Relaxed point defects in Ca2MgO3 (P-3m1)

Each is one defect in a periodic cell, named by the atoms that it adds and removes. Nearby atoms may have rearranged, and its site needn't be the most stable one. Unless it was free, the lattice is the bulk crystal's, which may come from another functional.

One interstitial Zn atom (Ca18Mg9O27Zn, charge +2), loosely relaxed in r2SCAN:
55
Lattice="-9.7709 0 0 -4.8854 -8.4618 0 -4.8854 2.8206 7.999" pbc="T T T"
Mg -6.532 -5.633 0.025
Mg -8.149 -2.834 0.023
Mg -4.925 -2.829 0.02
Mg -1.651 -2.79 0.018
Mg -3.245 -0.026 0.016
Mg -0.045 -0.03 0.011
Zn -11.41 -6.571 0.484
O -12.981 -7.508 1.188
O -9.839 -7.49 1.195
O -6.53 -7.523 1.169
O -11.438 -4.761 1.198
O -8.106 -4.677 1.202
O -4.961 -4.68 1.197
O -6.536 -1.951 1.196
O -9.784 -1.89 1.172
O -3.283 -1.888 1.171
Ca -14.684 -6.583 2.614
Ca -8.151 -6.585 2.618
Ca -13.064 -3.761 2.618
Ca -9.784 -3.763 2.613
Ca -8.161 -0.96 2.617
Ca -4.908 -0.956 2.613
Ca -11.421 -0.945 2.566
Ca -6.532 -3.769 2.654
Ca -11.418 -6.595 2.957
O -16.302 -5.663 4.016
O -14.666 -2.818 4.016
O -11.419 -2.839 3.982
O -8.176 -2.823 4.014
O -9.78 0 3.983
O -3.288 -0.004 3.984
O -13.065 -5.641 4.066
O -9.773 -5.638 4.066
O -6.536 -0.032 4.069
Ca -14.656 -4.717 5.417
Ca -8.179 -4.716 5.419
Ca -13.02 -1.873 5.35
Ca -9.816 -1.872 5.352
Ca -6.534 -1.874 5.421
Ca -11.422 0.901 5.354
Ca -11.417 -4.677 5.473
Ca -8.19 0.916 5.476
Ca -4.878 0.913 5.474
O -16.302 -3.778 6.64
O -11.419 -0.947 6.834
O -13.016 -3.737 6.862
O -9.815 -3.732 6.866
O -14.636 -0.948 6.865
O -8.205 -0.94 6.861
O -13.035 1.834 6.864
O -9.812 1.837 6.863
O -6.535 1.872 6.857
Mg -14.256 -2.599 7.923
Mg -8.565 -2.587 7.926
Mg -11.429 2.36 7.932

One interstitial Zn atom (Ca18Mg9O27Zn), loosely relaxed in r2SCAN:
55
Lattice="-9.7709 0 0 -4.8854 -8.4618 0 -4.8854 2.8206 7.999" pbc="T T T"
Mg -6.534 -5.644 0.027
Mg -8.145 -2.829 0.029
Mg -4.893 -2.814 0.026
Mg -11.385 -2.793 0.075
Mg -9.805 -0.033 0.086
Mg -3.247 -0.004 0.065
Zn -11.47 -6.572 0.171
O -9.605 -7.6 1.236
O -6.542 -7.515 1.173
O -8.073 -4.666 1.209
O -4.964 -4.659 1.218
O -6.512 -1.969 1.214
O -9.772 -1.9 1.178
O -3.266 -1.876 1.17
O -13.295 -7.722 1.318
O -11.338 -4.452 1.262
Ca -14.678 -6.603 2.62
Ca -8.133 -6.588 2.621
Ca -13.009 -3.748 2.604
Ca -9.755 -3.747 2.637
Ca -8.16 -0.974 2.642
Ca -11.394 -0.941 2.573
Ca -4.869 -0.943 2.61
Ca -11.4 -6.592 2.699
Ca -6.509 -3.766 2.692
O -16.29 -5.693 4.009
O -13.002 -5.655 4.004
O -9.774 -5.649 4.034
O -14.603 -2.795 3.984
O -11.397 -2.818 4.028
O -8.171 -2.813 4.033
O -13.025 -0.004 4.018
O -9.782 -0.011 4.047
O -6.508 0.011 4.022
Ca -14.578 -4.744 5.375
Ca -11.394 -4.7 5.446
Ca -8.166 -4.727 5.42
Ca -13.005 -1.87 5.376
Ca -9.802 -1.87 5.384
Ca -6.501 -1.823 5.395
Ca -11.404 0.908 5.384
Ca -8.145 0.932 5.447
Ca -4.878 0.938 5.445
O -16.207 -3.758 6.27
O -14.589 -0.925 6.846
O -12.988 -3.717 6.85
O -9.828 -3.72 6.851
O -11.402 -0.944 6.855
O -8.208 -0.923 6.851
O -13.013 1.811 6.853
O -9.792 1.82 6.854
O -6.514 1.877 6.861
Mg -8.593 -2.571 7.949
Mg -14.274 -2.589 7.969
Mg -11.413 2.349 7.972

One interstitial Zn atom (Ca18Mg9O27Zn, charge +1, atomic moments summing to 0.7 μB), loosely relaxed in r2SCAN:
55
Lattice="-9.7709 0 0 -4.8854 -8.4618 0 -4.8854 2.8206 7.999" pbc="T T T"
Mg -6.531 -5.635 0.016
Mg -11.389 -2.795 0.037
Mg -8.133 -2.833 0.014
Mg -4.901 -2.818 0.016
Mg -9.794 -0.027 0.04
Mg -3.244 -0.01 0.028
Zn -11.47 -6.557 0.453
O -13.107 -7.622 1.204
O -9.763 -7.527 1.178
O -6.531 -7.514 1.167
O -8.084 -4.673 1.187
O -4.958 -4.663 1.196
O -11.348 -4.607 1.195
O -6.512 -1.955 1.19
O -9.765 -1.892 1.169
O -3.273 -1.879 1.166
Ca -14.658 -6.589 2.602
Ca -8.141 -6.579 2.607
Ca -13.022 -3.763 2.6
Ca -9.753 -3.757 2.622
Ca -8.142 -0.964 2.622
Ca -11.398 -0.945 2.558
Ca -4.888 -0.947 2.606
Ca -6.515 -3.766 2.657
Ca -11.389 -6.589 2.91
O -16.285 -5.67 4.005
O -13.035 -5.639 4.043
O -14.634 -2.813 4
O -11.399 -2.832 3.994
O -8.151 -2.82 4.024
O -9.765 -0.002 3.996
O -3.266 0.002 3.983
O -9.746 -5.633 4.061
O -6.511 -0.028 4.058
Ca -13.002 -1.868 5.348
Ca -9.801 -1.868 5.342
Ca -11.401 0.904 5.347
Ca -14.622 -4.725 5.398
Ca -8.15 -4.715 5.422
Ca -6.507 -1.866 5.417
Ca -11.395 -4.685 5.463
Ca -8.159 0.924 5.461
Ca -4.866 0.927 5.465
O -16.241 -3.776 6.572
O -12.999 -3.723 6.849
O -9.811 -3.722 6.848
O -14.597 -0.935 6.843
O -11.398 -0.945 6.83
O -8.199 -0.93 6.846
O -13.004 1.822 6.844
O -9.792 1.83 6.848
O -6.515 1.877 6.857
Mg -14.282 -2.6 7.934
Mg -8.581 -2.569 7.915
Mg -11.402 2.366 7.933
